Relaxed structures from a DFT study of Zn at the (10-11)[1-210] symmetric tilt grain boundary in hcp Ru

They can include metastable forms and reference structures, such as a clean host or a free molecule. Learned potentials proposed many of the starting structures, and made any amorphous part.

A slab (Ru139Zn), relaxed in r2SCAN with the first 20 atoms held:
140
Lattice="6.7603 -4.8633 0 6.7603 4.8633 0 0 0 39.89" pbc="T T F"
Ru 7.432 -4.081 17.035
Ru 3.376 0.782 17.035
Ru 6.08 0.782 17.035
Ru 8.784 0.782 17.035
Ru 11.488 0.782 17.035
Ru 6.08 -2.662 18.92
Ru 8.784 -2.662 18.92
Ru 2.024 -0.418 18.92
Ru 4.728 -0.418 18.92
Ru 7.432 -0.418 18.92
Ru 10.136 -0.418 18.92
Ru 12.84 -0.418 18.92
Ru 4.728 2.201 18.92
Ru 7.432 2.201 18.92
Ru 10.136 2.201 18.92
Ru 7.432 -4.086 20.806
Ru 3.376 0.777 20.806
Ru 6.08 0.777 20.806
Ru 8.784 0.777 20.806
Ru 11.488 0.777 20.806
Ru 2.02 -0.721 6.502
Ru 4.724 -0.721 6.502
Ru 7.428 -0.721 6.502
Ru 10.132 -0.721 6.502
Ru 6.076 4.143 6.502
Ru 4.723 -3.378 6.782
Ru 7.427 -3.378 6.782
Ru 3.371 1.485 6.782
Ru 6.075 1.485 6.782
Ru 8.779 1.485 6.782
Ru 3.371 -1.843 8.438
Ru 6.075 -1.843 8.438
Ru 8.779 -1.843 8.438
Ru 4.723 3.02 8.438
Ru 7.427 3.02 8.438
Ru 2.018 0.394 8.763
Ru 4.722 0.394 8.763
Ru 7.426 0.394 8.763
Ru 10.13 0.394 8.763
Ru 12.834 0.394 8.763
Ru 4.723 -2.987 10.514
Ru 7.427 -2.987 10.514
Ru 3.371 1.877 10.514
Ru 6.075 1.876 10.514
Ru 8.78 1.877 10.514
Ru 3.372 -0.743 10.853
Ru 6.076 -0.743 10.853
Ru 8.781 -0.743 10.853
Ru 11.485 -0.743 10.853
Ru 7.428 4.12 10.853
Ru 6.077 -4.11 12.552
Ru 2.021 0.753 12.552
Ru 4.725 0.753 12.552
Ru 7.429 0.753 12.552
Ru 10.133 0.753 12.552
Ru 4.725 -1.866 12.903
Ru 7.429 -1.866 12.903
Ru 10.133 -1.866 12.903
Ru 6.077 2.997 12.903
Ru 8.781 2.997 12.903
Ru 0.67 -0.381 14.625
Ru 3.374 -0.381 14.625
Ru 6.078 -0.381 14.625
Ru 8.782 -0.381 14.625
Ru 11.486 -0.381 14.625
Ru 6.078 -2.997 14.941
Ru 8.782 -2.997 14.941
Ru 4.726 1.866 14.941
Ru 7.43 1.866 14.941
Ru 10.134 1.866 14.941
Ru 4.726 -1.508 16.642
Ru 7.431 -1.507 16.642
Ru 10.135 -1.508 16.642
Ru 6.078 3.355 16.642
Ru 8.782 3.356 16.641
Ru 4.727 -1.509 21.198
Ru 7.43 -1.509 21.198
Ru 10.135 -1.51 21.198
Ru 6.079 3.353 21.198
Ru 8.783 3.354 21.198
Ru 6.079 -3 22.899
Ru 8.783 -3.001 22.897
Ru 4.727 1.862 22.898
Ru 7.431 1.862 22.897
Ru 10.135 1.862 22.897
Ru 0.67 -0.385 23.219
Ru 3.374 -0.385 23.218
Ru 6.078 -0.384 23.219
Ru 8.783 -0.385 23.218
Ru 11.487 -0.385 23.218
Ru 4.726 -1.873 24.938
Ru 7.43 -1.873 24.938
Ru 10.135 -1.872 24.94
Ru 6.078 2.991 24.941
Ru 8.781 2.991 24.94
Ru 6.077 -4.117 25.285
Ru 2.022 0.747 25.284
Ru 4.725 0.748 25.286
Ru 7.43 0.748 25.286
Ru 10.133 0.748 25.284
Ru 3.372 -0.746 26.993
Ru 6.077 -0.75 27.001
Ru 8.783 -0.746 26.993
Ru 11.482 -0.746 26.987
Ru 7.433 4.118 26.988
Ru 4.723 -2.987 27.334
Ru 7.43 -2.988 27.334
Ru 3.37 1.869 27.337
Ru 6.077 1.868 27.339
Ru 8.783 1.87 27.337
Ru 4.725 0.373 29.037
Ru 7.429 0.373 29.037
Ru 12.837 0.371 29.032
Ru 2.012 0.389 29.058
Ru 10.141 0.39 29.057
Ru 3.369 -1.862 29.386
Ru 6.076 -1.873 29.386
Ru 8.783 -1.862 29.387
Ru 4.723 2.991 29.379
Ru 7.428 2.99 29.379
Ru 4.736 -3.365 31.097
Ru 7.415 -3.365 31.098
Ru 3.367 1.512 31.132
Ru 6.075 1.501 31.123
Ru 8.785 1.511 31.132
Ru 4.733 -0.712 31.45
Ru 7.418 -0.712 31.448
Ru 6.075 4.127 31.423
Ru 2.02 -0.734 31.463
Ru 10.131 -0.734 31.462
Ru 3.372 -2.287 33.113
Ru 8.779 -2.287 33.113
Ru 4.701 2.607 33.111
Ru 7.45 2.607 33.111
Zn 6.076 -2.193 33.316
Ru 0.598 0.371 33.398
Ru 3.369 0.39 33.391
Ru 8.781 0.39 33.391
Ru 11.553 0.371 33.398
Ru 6.076 0.451 33.388
